Relaxed surfaces of Ir4Ga8B (I41/acd)

Miller indices refer to the conventional cell with roughly a = 8.5 Å, c = 21.1 Å. A slab's termination, or an adsorbate's site, needn't be the most stable one. Unless it was free, the lattice is the bulk crystal's, which may come from another functional.

A (102) slab with O added as an adsorbate (B12Ga96Ir48O), relaxed in r2SCAN with the first 78 atoms held:
157
Lattice="8.5317 0 0 0 27.1312 0 0 0 24.2697" pbc="T T F"
B 1.645 4.984 6.317
B 2.621 18.549 6.317
Ga 8.336 12.897 6.53
Ga 4.461 26.463 6.53
Ga 6.722 2.538 6.575
Ga 8.24 6.023 6.611
Ga 6.921 9.325 6.621
Ga 6.075 16.104 6.575
Ga 4.558 19.588 6.611
Ga 5.876 22.891 6.621
Ga 2.724 9.055 6.833
Ga 1.542 22.621 6.833
Ga 2.617 2.184 6.929
Ga 1.649 15.75 6.929
Ir 0.456 3.603 7.059
Ga 4.554 5.464 7.095
Ir 3.81 17.168 7.059
Ga 8.244 19.03 7.095
Ir 0.576 10.575 7.173
Ir 3.69 24.141 7.173
Ir 2.257 6.576 7.28
Ga 4.592 12.259 7.255
Ir 2.009 20.141 7.28
Ga 8.205 25.825 7.255
Ir 2.139 13.237 7.361
Ir 2.127 26.802 7.361
Ir 6.325 0.398 7.884
Ga 0.231 1.192 7.864
Ir 6.422 7.141 7.904
Ga 0.371 8.169 7.937
Ir 6.472 13.964 7.884
Ga 4.035 14.758 7.864
Ir 6.375 20.706 7.904
Ga 3.895 21.734 7.937
Ir 4.75 3.002 8.1
Ir 4.852 9.817 8.062
Ir 8.047 16.568 8.1
Ir 7.946 23.383 8.062
Ga 6.783 4.608 8.227
Ga 6.872 11.433 8.177
Ga 6.014 18.174 8.227
Ga 5.926 24.999 8.177
Ga 2.602 4.327 8.6
Ga 2.606 11.06 8.587
Ga 1.664 17.892 8.6
Ga 1.659 24.625 8.587
Ga 4.026 7.522 8.843
Ga 0.24 21.088 8.843
Ga 3.927 0.676 8.853
Ga 0.339 14.242 8.853
B 6.328 2.046 9.241
B 6.371 8.838 9.2
B 6.47 15.611 9.241
B 6.426 22.403 9.2
Ga 0.225 3.369 9.649
Ga 4.041 16.934 9.649
Ga 0.271 10.248 9.679
Ga 3.995 23.814 9.679
Ga 1.58 6.667 9.78
Ga 2.7 13.437 9.837
Ga 2.686 20.233 9.78
Ga 1.566 27.003 9.837
Ga 5.842 6.215 10.265
Ga 6.936 13.039 10.292
Ga 6.955 19.78 10.265
Ga 5.862 26.604 10.292
Ir 7.878 1.087 10.396
Ir 7.884 7.9 10.374
Ir 4.919 14.653 10.396
Ir 4.914 21.466 10.374
Ga 3.906 2.78 10.52
Ga 3.944 9.61 10.509
Ga 0.36 16.346 10.52
Ga 0.322 23.176 10.509
Ir 6.33 3.689 10.637
Ir 6.411 10.5 10.593
Ir 6.468 17.254 10.637
Ir 6.387 24.066 10.593
Ir 2.072 4.501 11.12
Ir 2.2 18.075 11.138
Ir 2.124 11.262 11.174
Ga 4.626 18.983 11.247
Ir 2.134 24.833 11.179
Ga 8.188 5.426 11.251
Ga 4.595 12.15 11.261
Ga 8.194 25.744 11.274
Ir 3.596 0.297 11.413
Ir 3.637 7.107 11.383
Ir 0.648 13.86 11.396
Ir 0.653 20.681 11.373
Ga 1.559 1.982 11.511
Ga 1.617 8.718 11.48
Ga 2.688 15.549 11.505
Ga 2.671 22.295 11.479
Ga 5.84 8.311 11.948
Ga 6.964 21.896 11.931
Ga 5.795 1.549 11.963
Ga 6.956 15.091 11.992
Ga 4.518 4.818 12.133
Ga 8.268 11.506 12.093
Ga 8.308 18.398 12.121
Ga 4.528 25.091 12.082
B 2.11 6.152 12.524
B 2.205 19.723 12.527
B 2.165 12.916 12.571
B 2.063 26.505 12.577
Ga 8.243 7.532 12.906
Ga 4.501 14.23 12.922
Ga 4.604 21.087 12.914
Ga 8.23 0.751 12.98
Ga 6.934 3.869 13.112
Ga 5.938 10.685 13.181
Ga 5.93 17.428 13.168
Ga 6.842 24.272 13.191
Ga 2.573 3.567 13.504
Ga 1.754 17.153 13.549
Ga 1.683 10.31 13.591
Ga 2.584 23.916 13.593
Ir 0.554 5.208 13.662
Ir 3.693 11.929 13.704
Ir 3.783 18.76 13.666
Ir 0.545 25.533 13.705
Ga 8.163 13.576 13.836
Ga 4.528 0.055 13.854
Ir 2.073 1.076 13.899
Ir 2.115 7.782 13.898
Ir 2.11 14.613 13.863
Ga 8.304 20.572 13.907
Ir 2.207 21.376 13.88
Ga 4.549 6.901 13.965
Ir 6.359 1.714 14.378
Ir 6.43 8.502 14.414
Ir 6.404 22.089 14.408
Ga 3.973 9.457 14.498
Ir 6.267 15.16 14.487
Ga 0.315 23.078 14.495
Ir 7.968 11.16 14.592
Ir 4.807 24.797 14.588
Ga 0.311 2.841 14.739
Ir 4.904 4.421 14.724
Ga 3.978 16.291 14.677
Ir 8.078 18.165 14.709
Ga 6.95 6.029 14.809
Ga 5.913 19.577 14.836
Ga 6.934 26.393 14.798
Ga 5.822 12.674 14.946
Ga 1.621 12.419 15.144
Ga 0.283 15.735 15.142
Ga 3.955 2.186 15.184
Ga 2.596 5.587 15.171
Ga 0.24 8.844 15.246
Ga 1.815 19.235 15.187
Ga 4.07 22.455 15.219
Ga 2.585 26.018 15.178
B 6.878 16.773 15.413
B 6.348 3.643 15.878
O 7.41 3.12 16.362
